Relaxed structures: In0.9375Al0.0625As0.875Sb0.125/In0.4375Al0.1875Ga0.375As0.6875Sb0.3125 on GaSb(001)

Each layer is strained to the substrate's lattice, and an alloy is one quasirandom cell.

Bulk In0.4375Al0.1875Ga0.375As0.6875Sb0.3125, strained in its (001) plane (3 Al, 11 As, 6 Ga, 7 In and 5 Sb atoms), relaxed in r2SCAN+rVV10:
32
Lattice="8.6394 0 0 0 8.6394 0 0 0 11.7001" pbc="T T T"
Ga 4.197 8.627 0.691
In 4.256 4.346 0.783
Al 0.164 8.604 0.858
In 0.045 4.368 0.971
Sb 6.433 8.543 2.13
As 2.238 0.006 2.265
As 6.42 4.406 2.332
As 2.213 4.3 2.451
Al 2.289 6.493 3.612
Al 2.208 2.135 3.701
Ga 6.332 6.439 3.704
In 6.448 2.184 3.78
Sb 0.012 6.544 5.006
As 0.147 2.086 5.109
As 4.277 6.462 5.099
As 4.185 2.171 5.19
Ga 4.212 8.614 6.422
Ga 0.143 0.053 6.511
Ga 4.263 4.341 6.515
In 0.04 4.265 6.629
Sb 6.462 0.024 7.807
As 6.329 4.303 7.927
As 2.218 8.551 7.909
As 2.306 4.416 8.027
In 2.273 2.137 9.394
Ga 2.274 6.507 9.375
In 6.338 2.202 9.512
In 6.361 6.443 9.473
Sb 0.131 6.531 10.921
Sb 0.023 2.118 11.047
As 4.175 6.567 10.964
As 4.262 2.086 11.087

A superlattice of the two layers (7 Al, 39 As, 8 Ga, 33 In and 9 Sb atoms), relaxed in r2SCAN:
96
Lattice="8.6394 0 0 0 8.6394 0 0 0 35.9117" pbc="T T T"
In 4.288 8.628 0.74
In 0.021 0.068 0.797
In 4.276 4.325 0.766
In 0.038 4.255 0.856
As 6.459 0.015 2.235
As 6.445 4.303 2.304
As 2.17 8.633 2.321
As 2.191 4.318 2.391
In 6.439 2.119 3.809
In 6.453 6.519 3.787
In 2.191 2.129 3.869
In 2.178 6.502 3.881
As 8.611 2.135 5.313
As 8.603 6.502 5.322
As 4.34 2.03 5.403
As 4.348 6.601 5.412
In 4.397 4.301 6.767
In 8.537 4.317 6.793
Al 4.331 0.013 6.856
In 8.63 0.001 6.882
As 2.281 0.029 8.292
As 6.36 0.019 8.298
Sb 2.162 4.307 8.391
As 6.451 4.296 8.386
In 6.373 6.501 9.832
In 6.451 2.131 9.917
In 2.283 6.603 9.928
In 2.181 2.053 10.011
As 4.347 2.145 11.522
As 8.609 2.124 11.474
As 4.357 6.489 11.531
Sb 8.619 6.505 11.47
In 4.351 0.005 13.059
In 8.611 0.083 13.121
In 8.626 4.228 13.078
In 4.339 4.309 13.054
As 2.174 0.023 14.562
As 6.468 0.016 14.63
As 2.165 4.293 14.574
As 6.48 4.301 14.648
In 2.162 2.151 16.119
In 2.155 6.484 16.056
In 6.481 2.134 16.183
In 6.491 6.503 16.151
As 4.28 6.552 17.629
As 0.028 2.082 17.695
As 4.295 2.086 17.659
As 0.048 6.56 17.651
Ga 4.21 0.001 18.997
Al 0.139 8.624 19.033
In 0.027 4.341 19.132
In 4.305 4.318 19.096
Sb 6.457 8.567 20.404
As 2.196 0.01 20.492
As 6.468 4.385 20.612
As 2.181 4.294 20.659
Al 2.269 6.489 21.842
Al 2.188 2.138 21.944
Ga 6.354 6.441 21.955
In 6.473 2.18 22.073
Sb 0.021 6.545 23.282
As 4.273 6.458 23.33
As 0.163 2.091 23.403
As 4.178 2.175 23.434
Ga 4.211 8.613 24.672
Ga 0.156 0.052 24.792
Ga 4.264 4.341 24.777
In 0.047 4.273 24.916
Sb 6.458 0.022 26.075
As 6.326 4.304 26.208
As 2.231 8.552 26.184
As 2.317 4.416 26.311
In 2.273 2.135 27.683
Ga 2.289 6.511 27.657
In 6.33 2.196 27.795
In 6.358 6.447 27.758
Sb 0.138 6.537 29.2
Sb 0.02 2.117 29.337
As 4.177 6.573 29.262
As 4.259 2.082 29.387
Ga 4.194 8.627 30.712
In 4.243 4.349 30.776
Al 0.165 8.602 30.849
In 0.06 4.377 30.957
Sb 6.447 8.534 32.143
As 2.216 0.008 32.287
As 6.419 4.417 32.296
As 2.214 4.309 32.467
Al 2.186 2.14 33.733
In 6.463 2.208 33.747
Ga 6.345 6.417 33.711
Al 2.272 6.499 33.655
As 0.114 2.174 35.132
As 4.289 6.473 35.101
Sb 8.636 6.468 35.066
As 4.21 2.159 35.157
